Relaxed structures from a DFT study of Pb on Cu's site at the extrinsic stacking fault on (111) in Cu (Fm-3m)

They can include metastable forms and reference structures, such as a clean host or a free molecule. Learned potentials proposed many of the starting structures, and made any amorphous part.

A guest at one site (Cu155Pb), relaxed in r2SCAN:
156
Lattice="7.5852 -4.3793 0 0 8.7586 0 0 0 26.8477" pbc="T T T"
Cu 5.057 -2.92 2.046
Cu 1.264 -0.73 2.045
Cu 3.792 -0.73 2.045
Cu 6.321 -0.73 2.046
Cu 0 1.46 2.045
Cu 2.528 1.46 2.043
Cu 5.057 1.46 2.045
Cu 1.264 3.649 2.045
Cu 3.793 3.649 2.045
Cu 6.321 3.65 2.046
Cu 0 5.839 2.046
Cu 2.528 5.839 2.046
Cu 6.322 -3.649 4.101
Cu 5.056 -1.459 4.101
Cu 7.584 -1.459 4.1
Cu 1.265 0.73 4.099
Cu 3.792 0.73 4.099
Cu 6.32 0.731 4.101
Cu 2.528 2.919 4.099
Cu 5.058 2.92 4.1
Cu 1.264 5.108 4.101
Cu 3.793 5.108 4.101
Cu 0.001 7.299 4.101
Cu 2.528 7.298 4.1
Cu 6.318 -2.186 6.156
Cu 0.003 0.002 6.156
Cu 2.528 -0.002 6.153
Cu 5.054 0.002 6.156
Cu 7.58 0.001 6.156
Cu 1.263 2.191 6.153
Cu 3.794 2.191 6.153
Cu 6.324 2.193 6.156
Cu 2.528 4.376 6.156
Cu 5.062 4.38 6.156
Cu 1.266 6.564 6.156
Cu 3.791 6.564 6.156
Cu 5.057 -2.92 8.216
Cu 7.572 -2.91 8.204
Cu 3.791 -0.745 8.204
Cu 6.313 -0.725 8.219
Cu 2.528 1.46 8.2
Cu 5.07 1.469 8.204
Cu 1.25 3.656 8.204
Cu 3.807 3.656 8.204
Cu 6.329 3.654 8.219
Cu 0 5.839 8.216
Cu 2.528 5.83 8.219
Cu 1.266 8.013 8.204
Cu 1.208 0.697 10.203
Cu 3.849 0.697 10.203
Cu 2.528 2.985 10.203
Cu 2.528 -1.457 10.291
Cu 5.074 -1.471 10.292
Cu 6.339 0.721 10.292
Cu 0.002 2.918 10.291
Cu 5.055 2.918 10.291
Cu 7.568 2.909 10.292
Cu 1.263 5.129 10.292
Cu 3.794 5.129 10.292
Cu 6.303 5.1 10.292
Cu 5.057 -2.92 12.387
Cu 7.481 -2.92 12.387
Cu 3.845 -0.82 12.387
Cu 6.321 -0.73 12.387
Pb 2.528 1.46 12.387
Cu 5.161 1.46 12.387
Cu 6.321 3.649 12.387
Cu 1.212 3.739 12.387
Cu 3.845 3.739 12.387
Cu 0 5.839 12.387
Cu 2.528 5.839 12.387
Cu 1.212 7.939 12.387
Cu 6.303 -2.18 14.481
Cu 0.002 0.001 14.482
Cu 5.055 0.001 14.482
Cu 7.568 0.011 14.481
Cu 6.339 2.199 14.481
Cu 2.528 4.377 14.482
Cu 5.074 4.39 14.481
Cu 1.263 6.549 14.481
Cu 3.794 6.549 14.481
Cu 2.528 -0.065 14.57
Cu 1.208 2.222 14.57
Cu 3.849 2.222 14.57
Cu 5.057 -2.92 16.557
Cu 7.572 -2.929 16.569
Cu 3.807 -0.736 16.569
Cu 6.329 -0.734 16.555
Cu 2.528 1.46 16.573
Cu 5.07 1.451 16.569
Cu 6.313 3.645 16.555
Cu 1.266 3.665 16.569
Cu 3.791 3.665 16.569
Cu 0 5.839 16.557
Cu 2.528 5.848 16.555
Cu 1.25 8.022 16.569
Cu 2.528 -1.456 18.617
Cu 5.062 -1.461 18.617
Cu 1.263 0.729 18.62
Cu 3.794 0.729 18.62
Cu 6.324 0.726 18.617
Cu 0.003 2.918 18.617
Cu 2.528 2.921 18.62
Cu 5.054 2.918 18.617
Cu 7.58 2.918 18.617
Cu 1.266 5.114 18.617
Cu 3.791 5.114 18.617
Cu 6.318 5.105 18.617
Cu 3.793 -2.189 20.672
Cu 6.322 -2.19 20.672
Cu 2.528 0.001 20.674
Cu 5.058 -0.001 20.673
Cu 1.265 2.189 20.674
Cu 3.792 2.189 20.674
Cu 6.32 2.189 20.672
Cu 0.001 4.379 20.672
Cu 2.528 4.381 20.673
Cu 5.056 4.379 20.672
Cu 7.584 4.379 20.673
Cu 1.264 6.57 20.672
Cu 5.057 -2.92 22.727
Cu 1.264 -0.73 22.728
Cu 3.793 -0.73 22.728
Cu 6.321 -0.73 22.727
Cu 0 1.46 22.728
Cu 2.528 1.46 22.73
Cu 5.057 1.46 22.728
Cu 1.264 3.649 22.728
Cu 3.792 3.649 22.728
Cu 6.321 3.649 22.727
Cu 0 5.839 22.727
Cu 2.528 5.839 22.727
Cu 6.321 -3.649 24.783
Cu 2.528 -1.46 24.783
Cu 5.057 -1.46 24.783
Cu 1.264 0.73 24.784
Cu 3.793 0.73 24.784
Cu 6.321 0.73 24.783
Cu 0 2.92 24.783
Cu 2.528 2.92 24.784
Cu 5.057 2.92 24.783
Cu 1.264 5.109 24.783
Cu 3.793 5.109 24.783
Cu 0 7.299 24.783
Cu 3.793 -2.19 26.838
Cu 6.321 -2.19 26.838
Cu 0 0 26.838
Cu 2.528 0 26.837
Cu 5.057 0 26.838
Cu 1.264 2.19 26.837
Cu 3.793 2.19 26.837
Cu 6.321 2.19 26.838
Cu 0 4.379 26.838
Cu 2.528 4.38 26.838
Cu 5.057 4.379 26.838
Cu 1.264 6.569 26.838

A guest at one site (Cu155Pb), relaxed in r2SCAN:
156
Lattice="7.5852 -4.3793 0 0 8.7586 0 0 0 26.8477" pbc="T T T"
Cu 5.055 -2.918 2.038
Cu 7.584 -2.919 2.03
Cu 3.791 -0.729 2.034
Cu 6.318 -0.729 2.038
Cu 2.53 1.46 2.03
Cu 5.059 1.461 2.038
Cu 1.264 3.648 2.034
Cu 3.795 3.651 2.038
Cu 6.322 3.65 2.034
Cu 0 5.836 2.038
Cu 2.528 5.836 2.038
Cu 1.264 8.027 2.03
Cu 6.32 -3.646 4.086
Cu 5.047 -1.454 4.094
Cu 7.582 -1.461 4.086
Cu 1.264 0.73 4.076
Cu 3.794 0.733 4.086
Cu 6.321 0.73 4.103
Cu 2.532 2.919 4.086
Cu 5.066 2.925 4.094
Cu 1.264 5.098 4.094
Cu 3.793 5.109 4.103
Cu 0.002 7.296 4.086
Cu 2.526 7.296 4.086
Cu 6.297 -2.176 6.132
Cu 2.53 -0.001 6.128
Cu 1.264 2.191 6.128
Cu 3.816 2.203 6.132
Cu 7.584 4.378 6.128
Cu 1.264 6.541 6.132
Cu 5.048 0.01 6.161
Cu 7.581 -0.012 6.161
Cu 6.334 2.192 6.161
Cu 2.532 4.367 6.161
Cu 5.065 4.389 6.161
Cu 3.78 6.571 6.161
Cu 7.529 -2.887 8.13
Cu 2.585 1.492 8.13
Cu 1.264 7.964 8.13
Cu 5.037 -2.906 8.223
Cu 3.786 -0.726 8.227
Cu 6.299 -0.72 8.223
Cu 5.076 1.474 8.223
Cu 1.264 3.642 8.227
Cu 3.814 3.66 8.223
Cu 6.328 3.653 8.227
Cu 0.002 5.815 8.223
Cu 2.526 5.815 8.223
Cu 5.049 -1.456 10.32
Cu 7.524 -1.375 10.32
Pb 1.264 0.73 10.318
Cu 3.897 0.74 10.32
Cu 6.321 0.73 10.32
Cu 7.542 2.824 10.32
Cu 5.064 2.924 10.32
Cu 2.589 3.005 10.32
Cu 1.264 5.101 10.32
Cu 3.793 5.109 10.32
Cu 6.217 5.119 10.32
Cu 2.572 7.204 10.32
Cu 5.037 -2.906 12.415
Cu 3.787 -0.727 12.41
Cu 6.3 -0.72 12.415
Cu 5.076 1.473 12.415
Cu 1.264 3.643 12.41
Cu 3.814 3.66 12.415
Cu 6.327 3.653 12.41
Cu 0.002 5.816 12.415
Cu 2.527 5.816 12.415
Cu 7.529 -2.887 12.505
Cu 2.585 1.492 12.505
Cu 1.264 7.964 12.505
Cu 6.299 -2.177 14.509
Cu 2.53 -0.001 14.509
Cu 5.05 0.008 14.482
Cu 7.581 -0.01 14.482
Cu 1.264 2.191 14.509
Cu 3.814 2.202 14.509
Cu 6.332 2.191 14.482
Cu 2.532 4.369 14.482
Cu 5.063 4.388 14.482
Cu 7.584 4.379 14.509
Cu 1.264 6.544 14.509
Cu 3.782 6.57 14.482
Cu 7.582 -2.918 16.559
Cu 3.795 -0.731 16.553
Cu 6.319 -0.726 16.555
Cu 2.531 1.461 16.559
Cu 5.061 1.459 16.555
Cu 7.583 1.457 16.555
Cu 6.318 3.648 16.553
Cu 1.264 3.653 16.553
Cu 3.794 3.653 16.555
Cu 2.531 5.836 16.555
Cu 5.053 5.839 16.555
Cu 1.264 8.025 16.559
Cu 2.53 -1.46 18.609
Cu 5.057 -1.46 18.61
Cu 1.264 0.73 18.608
Cu 3.794 0.729 18.609
Cu 6.321 0.73 18.611
Cu 0 2.921 18.609
Cu 2.528 2.921 18.609
Cu 5.056 2.919 18.61
Cu 7.584 2.919 18.609
Cu 1.264 5.11 18.61
Cu 3.793 5.109 18.611
Cu 6.32 5.108 18.609
Cu 3.793 -2.19 20.665
Cu 6.321 -2.19 20.664
Cu 0 0 20.663
Cu 2.528 0 20.663
Cu 5.057 -0.001 20.665
Cu 1.264 2.19 20.663
Cu 3.792 2.19 20.664
Cu 6.32 2.19 20.665
Cu 0 4.38 20.665
Cu 2.528 4.38 20.665
Cu 5.057 4.379 20.665
Cu 1.264 6.569 20.664
Cu 5.057 -2.919 22.719
Cu 1.264 -0.73 22.718
Cu 3.792 -0.73 22.719
Cu 6.321 -0.73 22.719
Cu 0 1.46 22.718
Cu 2.528 1.46 22.718
Cu 5.057 1.46 22.719
Cu 1.264 3.649 22.719
Cu 3.793 3.649 22.719
Cu 6.322 3.65 22.719
Cu 0 5.839 22.719
Cu 2.528 5.839 22.719
Cu 6.321 -3.649 24.773
Cu 2.528 -1.46 24.773
Cu 5.056 -1.459 24.773
Cu 1.264 0.73 24.772
Cu 3.793 0.73 24.773
Cu 6.321 0.73 24.773
Cu 0 2.919 24.773
Cu 2.529 2.919 24.773
Cu 5.057 2.92 24.773
Cu 1.264 5.108 24.773
Cu 3.793 5.109 24.773
Cu 0 7.298 24.773
Cu 3.792 -2.19 26.829
Cu 6.319 -2.189 26.828
Cu 0 0 26.826
Cu 2.528 0 26.826
Cu 5.057 0.001 26.829
Cu 1.264 2.189 26.826
Cu 3.794 2.191 26.828
Cu 6.322 2.189 26.829
Cu -0.001 4.379 26.829
Cu 2.529 4.379 26.829
Cu 5.057 4.38 26.829
Cu 1.264 6.567 26.828

A guest at one site (Cu155Pb), relaxed in r2SCAN:
156
Lattice="7.5852 -4.3793 0 0 8.7586 0 0 0 26.8477" pbc="T T T"
Cu 5.057 -2.92 2.038
Cu 7.584 -2.916 2.022
Cu 3.79 -0.733 2.022
Cu 6.311 -0.724 2.03
Cu 2.528 1.46 2.012
Cu 5.058 1.463 2.022
Cu 1.261 3.649 2.022
Cu 3.796 3.649 2.022
Cu 6.331 3.655 2.03
Cu 0 5.839 2.038
Cu 2.528 5.827 2.03
Cu 1.267 8.026 2.022
Cu 6.329 -3.64 4.098
Cu 5.044 -1.458 4.098
Cu 7.561 -1.446 4.067
Cu 1.263 0.729 4.063
Cu 3.794 0.729 4.063
Cu 6.313 0.74 4.098
Cu 2.528 2.921 4.063
Cu 5.081 2.933 4.067
Cu 1.26 5.097 4.098
Cu 3.797 5.097 4.098
Cu 0.012 7.301 4.098
Cu 2.528 7.271 4.067
Cu 2.528 -0.066 6.065
Cu 1.207 2.223 6.065
Cu 3.85 2.223 6.065
Cu 6.302 -2.176 6.162
Cu 0.006 0.003 6.162
Cu 5.051 0.003 6.162
Cu 7.564 0.01 6.162
Cu 6.34 2.203 6.162
Cu 2.528 4.372 6.162
Cu 5.078 4.389 6.162
Cu 1.266 6.546 6.162
Cu 3.791 6.546 6.162
Pb 2.528 1.46 8.25
Cu 5.057 -2.92 8.251
Cu 7.481 -2.917 8.251
Cu 3.843 -0.821 8.251
Cu 6.319 -0.729 8.253
Cu 5.161 1.462 8.251
Cu 1.21 3.738 8.251
Cu 3.847 3.738 8.251
Cu 6.323 3.651 8.253
Cu 0 5.839 8.251
Cu 2.528 5.837 8.253
Cu 1.214 7.938 8.251
Cu 2.528 -1.458 10.35
Cu 5.073 -1.47 10.348
Cu 6.338 0.721 10.348
Cu 0.002 2.918 10.35
Cu 5.055 2.918 10.35
Cu 7.569 2.909 10.348
Cu 1.263 5.129 10.348
Cu 3.794 5.129 10.348
Cu 6.304 5.1 10.348
Cu 1.208 0.698 10.436
Cu 3.849 0.698 10.436
Cu 2.528 2.984 10.436
Cu 5.057 -2.92 12.421
Cu 7.573 -2.911 12.434
Cu 3.791 -0.745 12.434
Cu 6.313 -0.725 12.419
Cu 2.528 1.46 12.437
Cu 5.069 1.469 12.434
Cu 1.25 3.656 12.434
Cu 3.807 3.656 12.434
Cu 6.329 3.654 12.419
Cu 0 5.839 12.421
Cu 2.528 5.83 12.419
Cu 1.266 8.013 12.434
Cu 6.317 -2.186 14.486
Cu 0.003 0.002 14.486
Cu 2.528 -0.002 14.488
Cu 5.054 0.002 14.486
Cu 7.58 0.001 14.486
Cu 1.263 2.191 14.488
Cu 3.794 2.191 14.488
Cu 6.325 2.194 14.486
Cu 2.528 4.376 14.486
Cu 5.062 4.381 14.486
Cu 1.266 6.564 14.486
Cu 3.791 6.564 14.486
Cu 5.057 -2.92 16.547
Cu 7.584 -2.919 16.546
Cu 3.793 -0.731 16.546
Cu 6.319 -0.729 16.547
Cu 2.528 1.46 16.544
Cu 5.058 1.461 16.546
Cu 1.263 3.65 16.546
Cu 3.794 3.65 16.546
Cu 6.323 3.65 16.547
Cu 0 5.839 16.547
Cu 2.528 5.837 16.547
Cu 1.264 8.027 16.546
Cu 6.321 -3.649 18.601
Cu 2.528 -1.46 18.599
Cu 5.057 -1.46 18.601
Cu 1.264 0.73 18.598
Cu 3.792 0.73 18.598
Cu 6.321 0.73 18.601
Cu -0.001 2.92 18.599
Cu 2.528 2.919 18.598
Cu 5.057 2.92 18.599
Cu 1.264 5.109 18.601
Cu 3.793 5.109 18.601
Cu 0 7.299 18.601
Cu 3.792 -2.19 20.655
Cu 6.321 -2.189 20.655
Cu 0 0 20.655
Cu 2.528 0 20.653
Cu 5.057 0 20.655
Cu 1.264 2.19 20.653
Cu 3.793 2.19 20.653
Cu 6.321 2.19 20.655
Cu 0 4.379 20.655
Cu 2.528 4.379 20.655
Cu 5.057 4.379 20.655
Cu 1.265 6.569 20.655
Cu 5.057 -2.92 22.709
Cu 1.265 -0.73 22.709
Cu 3.792 -0.73 22.709
Cu 6.32 -0.73 22.709
Cu 0 1.46 22.709
Cu 2.528 1.46 22.706
Cu 5.057 1.46 22.709
Cu 1.264 3.649 22.709
Cu 3.793 3.649 22.709
Cu 6.322 3.65 22.709
Cu 0 5.839 22.709
Cu 2.528 5.838 22.709
Cu 6.321 -3.649 24.765
Cu 5.056 -1.46 24.765
Cu 7.584 -1.459 24.764
Cu 1.265 0.73 24.762
Cu 3.792 0.73 24.762
Cu 6.321 0.731 24.765
Cu 2.528 2.919 24.762
Cu 5.058 2.92 24.764
Cu 1.264 5.109 24.765
Cu 3.793 5.109 24.765
Cu 0.001 7.299 24.765
Cu 2.528 7.297 24.764
Cu 6.318 -2.188 26.822
Cu 0.002 0.001 26.817
Cu 2.528 -0.001 26.814
Cu 5.055 0.001 26.817
Cu 7.582 0.001 26.822
Cu 1.263 2.19 26.814
Cu 3.794 2.19 26.814
Cu 6.323 2.191 26.822
Cu 2.528 4.377 26.817
Cu 5.06 4.381 26.822
Cu 1.265 6.566 26.822
Cu 3.792 6.566 26.822

A guest at one site (Cu155Pb), relaxed in r2SCAN:
156
Lattice="7.5852 -4.3793 0 0 8.7586 0 0 0 26.8477" pbc="T T T"
Cu 5.057 -2.92 2.059
Cu 7.481 -2.92 2.059
Cu 3.845 -0.82 2.059
Cu 6.321 -0.73 2.059
Pb 2.528 1.46 2.059
Cu 5.161 1.46 2.059
Cu 6.321 3.649 2.059
Cu 1.212 3.74 2.059
Cu 3.845 3.74 2.059
Cu 0 5.839 2.059
Cu 2.528 5.839 2.059
Cu 1.212 7.938 2.059
Cu 2.528 -1.454 4.15
Cu 5.077 -1.47 4.15
Cu 6.34 0.717 4.15
Cu 0.005 2.916 4.15
Cu 5.051 2.916 4.15
Cu 7.565 2.91 4.15
Cu 1.266 5.132 4.15
Cu 3.791 5.132 4.15
Cu 6.302 5.096 4.15
Cu 1.207 0.697 4.246
Cu 3.849 0.697 4.246
Cu 2.528 2.985 4.246
Cu 3.797 -2.178 6.214
Cu 6.329 -2.199 6.214
Cu 2.528 -0.002 6.248
Cu 5.08 -0.014 6.244
Cu 1.263 2.191 6.248
Cu 3.794 2.191 6.248
Cu 6.313 2.18 6.214
Cu 0.012 4.377 6.214
Cu 2.528 4.407 6.244
Cu 5.045 4.377 6.214
Cu 7.562 4.366 6.244
Cu 1.26 6.58 6.214
Cu 5.057 -2.92 8.272
Cu 7.584 -2.923 8.288
Cu 3.796 -0.729 8.288
Cu 6.331 -0.736 8.28
Cu 2.528 1.46 8.298
Cu 5.058 1.456 8.288
Cu 6.311 3.644 8.28
Cu 1.267 3.652 8.288
Cu 3.79 3.652 8.288
Cu 0 5.839 8.272
Cu 2.528 5.85 8.28
Cu 1.261 8.029 8.288
Cu 2.528 -1.458 10.345
Cu 5.059 -1.461 10.341
Cu 1.263 0.729 10.348
Cu 3.794 0.729 10.348
Cu 6.323 0.728 10.341
Cu 0.002 2.919 10.345
Cu 2.528 2.921 10.348
Cu 5.055 2.919 10.345
Cu 7.583 2.918 10.341
Cu 1.265 5.112 10.341
Cu 3.792 5.112 10.341
Cu 6.319 5.107 10.341
Cu 5.057 -2.92 12.4
Cu 7.584 -2.92 12.402
Cu 3.793 -0.731 12.402
Cu 6.321 -0.73 12.4
Cu 2.528 1.46 12.404
Cu 5.058 1.459 12.402
Cu 6.321 3.649 12.4
Cu 1.264 3.651 12.402
Cu 3.793 3.651 12.402
Cu 0 5.839 12.4
Cu 2.528 5.839 12.4
Cu 1.263 8.028 12.402
Cu 3.792 -2.19 14.459
Cu 6.321 -2.189 14.459
Cu 0 0 14.459
Cu 2.528 -0.001 14.459
Cu 5.057 0 14.459
Cu 1.264 2.19 14.459
Cu 3.793 2.19 14.459
Cu 6.321 2.19 14.459
Cu -0.001 4.379 14.459
Cu 2.528 4.379 14.459
Cu 5.057 4.379 14.459
Cu 1.264 6.568 14.459
Cu 5.057 -2.92 16.518
Cu 1.264 -0.73 16.518
Cu 3.792 -0.73 16.518
Cu 6.321 -0.73 16.518
Cu 0 1.46 16.518
Cu 2.528 1.46 16.516
Cu 5.057 1.46 16.518
Cu 1.264 3.65 16.518
Cu 3.793 3.65 16.518
Cu 6.321 3.65 16.518
Cu 0 5.839 16.518
Cu 2.528 5.839 16.518
Cu 6.321 -3.649 18.572
Cu 5.056 -1.46 18.572
Cu 7.584 -1.459 18.572
Cu 1.265 0.73 18.569
Cu 3.792 0.73 18.569
Cu 6.321 0.731 18.572
Cu 2.528 2.919 18.569
Cu 5.058 2.92 18.572
Cu 1.264 5.109 18.572
Cu 3.793 5.109 18.572
Cu 0.001 7.299 18.572
Cu 2.528 7.297 18.572
Cu 6.319 -2.188 20.629
Cu 0.002 0.001 20.624
Cu 2.528 -0.001 20.621
Cu 5.055 0.001 20.624
Cu 7.582 0.001 20.629
Cu 1.263 2.19 20.621
Cu 3.794 2.19 20.621
Cu 6.323 2.191 20.629
Cu 2.528 4.377 20.624
Cu 5.059 4.38 20.629
Cu 1.265 6.566 20.629
Cu 3.792 6.566 20.629
Cu 5.057 -2.92 22.692
Cu 7.584 -2.916 22.676
Cu 3.79 -0.733 22.676
Cu 6.311 -0.724 22.684
Cu 2.528 1.46 22.666
Cu 5.058 1.463 22.676
Cu 1.261 3.649 22.676
Cu 3.796 3.649 22.676
Cu 6.331 3.655 22.684
Cu 0 5.839 22.692
Cu 2.528 5.828 22.684
Cu 1.267 8.026 22.676
Cu 7.562 -1.446 24.722
Cu 1.263 0.729 24.717
Cu 3.794 0.729 24.717
Cu 2.528 2.921 24.717
Cu 5.08 2.933 24.722
Cu 2.528 7.272 24.722
Cu 6.329 -3.64 24.751
Cu 5.045 -1.458 24.751
Cu 6.313 0.74 24.751
Cu 1.26 5.098 24.751
Cu 3.797 5.098 24.751
Cu 0.012 7.301 24.751
Cu 2.528 -0.066 26.72
Cu 1.207 2.222 26.72
Cu 3.849 2.222 26.72
Cu 6.302 -2.177 26.815
Cu 0.005 0.003 26.816
Cu 5.051 0.003 26.816
Cu 7.565 0.01 26.815
Cu 6.34 2.202 26.815
Cu 2.528 4.373 26.816
Cu 5.077 4.389 26.815
Cu 1.266 6.546 26.815
Cu 3.791 6.546 26.815

A guest at one site (Cu155Pb), relaxed in r2SCAN:
156
Lattice="7.5852 -4.3793 0 0 8.7586 0 0 0 26.8477" pbc="T T T"
Cu 5.062 -2.923 2.086
Cu 3.811 -0.743 2.086
Cu 6.323 -0.707 2.086
Cu 5.036 1.45 2.086
Cu 2.523 1.457 2.086
Cu 3.774 3.637 2.086
Cu 1.263 3.672 2.086
Cu 0 5.845 2.086
Cu 2.549 5.829 2.086
Cu 1.321 -0.763 2.182
Cu 0 1.525 2.182
Cu 6.264 3.617 2.182
Cu 6.319 -3.649 4.184
Cu 2.552 -1.473 4.18
Cu 5.069 -1.462 4.15
Cu 1.266 0.731 4.184
Cu 3.785 0.72 4.15
Cu 6.317 0.741 4.15
Cu 0 2.947 4.18
Cu 2.516 2.918 4.15
Cu 5.033 2.906 4.18
Cu 1.269 5.121 4.15
Cu 3.8 5.1 4.15
Cu 0 7.297 4.184
Cu 3.803 -2.195 6.217
Cu 6.323 -2.187 6.225
Cu 0 0 6.235
Cu 2.53 -0.003 6.225
Cu 5.057 0 6.209
Cu 1.262 2.193 6.225
Cu 3.783 2.184 6.217
Cu 6.317 2.19 6.225
Cu 0 4.391 6.217
Cu 2.528 4.379 6.209
Cu 5.055 4.376 6.225
Cu 1.268 6.57 6.225
Cu 5.059 -2.921 8.276
Cu 1.265 -0.731 8.279
Cu 3.795 -0.732 8.272
Cu 6.321 -0.727 8.272
Cu 0 1.461 8.279
Cu 2.527 1.459 8.276
Cu 5.054 1.459 8.272
Cu 3.79 3.648 8.272
Cu 6.32 3.649 8.279
Cu 1.264 3.652 8.272
Cu 0 5.841 8.276
Cu 2.531 5.838 8.272
Cu 6.322 -3.65 10.336
Cu 2.53 -1.461 10.334
Cu 5.058 -1.46 10.333
Cu 1.264 0.73 10.336
Cu 3.792 0.729 10.333
Cu 6.32 0.731 10.333
Cu 0 2.921 10.334
Cu 2.527 2.92 10.333
Cu 5.055 2.919 10.334
Cu 1.265 5.11 10.333
Cu 3.793 5.108 10.333
Cu 0 7.299 10.336
Cu 5.056 -2.919 12.391
Cu 1.265 -0.73 12.392
Cu 3.793 -0.73 12.391
Cu 6.321 -0.73 12.391
Cu 0 1.46 12.392
Cu 2.529 1.46 12.391
Cu 5.056 1.46 12.391
Cu 1.264 3.65 12.391
Cu 3.792 3.649 12.391
Cu 6.32 3.649 12.392
Cu 0 5.839 12.391
Cu 2.529 5.839 12.391
Cu 3.792 -2.189 14.449
Cu 6.32 -2.19 14.449
Cu 0 0 14.447
Cu 2.529 0.001 14.449
Cu 5.057 0 14.449
Cu 1.265 2.19 14.449
Cu 3.793 2.19 14.449
Cu 6.321 2.189 14.449
Cu 0 4.379 14.449
Cu 2.528 4.379 14.449
Cu 5.056 4.38 14.449
Cu 1.264 6.568 14.449
Cu 5.055 -2.919 16.509
Cu 1.264 -0.73 16.506
Cu 3.792 -0.729 16.509
Cu 6.32 -0.73 16.509
Cu 0 1.459 16.506
Cu 2.53 1.461 16.509
Cu 5.058 1.46 16.509
Cu 1.265 3.649 16.509
Cu 6.321 3.65 16.506
Cu 3.793 3.65 16.509
Cu 0 5.837 16.509
Cu 2.528 5.839 16.509
Cu 6.32 -3.649 18.557
Cu 2.527 -1.459 18.56
Cu 5.054 -1.459 18.564
Cu 1.265 0.731 18.557
Cu 3.795 0.732 18.564
Cu 6.321 0.727 18.564
Cu 0 2.917 18.56
Cu 2.531 2.921 18.564
Cu 5.059 2.921 18.56
Cu 1.264 5.106 18.564
Cu 3.79 5.111 18.564
Cu 0 7.298 18.557
Cu 3.783 -2.184 20.62
Cu 6.317 -2.19 20.612
Cu 0 0 20.602
Cu 2.53 0.003 20.612
Cu 5.057 0 20.628
Cu 1.268 2.189 20.612
Cu 3.803 2.195 20.62
Cu 6.323 2.187 20.612
Cu 0 4.368 20.62
Cu 2.528 4.379 20.628
Cu 5.056 4.383 20.612
Cu 1.262 6.566 20.612
Cu 5.033 -2.906 22.657
Cu 1.266 -0.731 22.653
Cu 3.785 -0.72 22.687
Cu 6.316 -0.741 22.687
Cu 0 1.462 22.653
Cu 2.552 1.473 22.657
Cu 5.069 1.462 22.687
Cu 1.269 3.638 22.687
Cu 6.319 3.649 22.653
Cu 3.8 3.659 22.687
Cu 0 5.812 22.657
Cu 2.516 5.841 22.687
Cu 6.264 -3.617 24.655
Cu 1.321 0.763 24.655
Cu 0 7.233 24.655
Cu 2.523 -1.457 24.752
Cu 5.036 -1.45 24.751
Cu 3.811 0.743 24.751
Cu 6.323 0.707 24.751
Cu 0 2.913 24.752
Cu 2.549 2.929 24.751
Cu 5.062 2.923 24.752
Cu 1.263 5.086 24.751
Cu 3.774 5.122 24.751
Cu 3.793 -2.19 26.843
Cu 6.269 -2.099 26.843
Pb 0 0 26.843
Cu 2.633 0 26.843
Cu 5.057 0 26.843
Cu 6.269 2.099 26.843
Cu 3.793 2.19 26.843
Cu 1.316 2.28 26.843
Cu 0 4.379 26.843
Cu 2.528 4.379 26.843
Cu 4.952 4.379 26.843
Cu 1.316 6.479 26.843
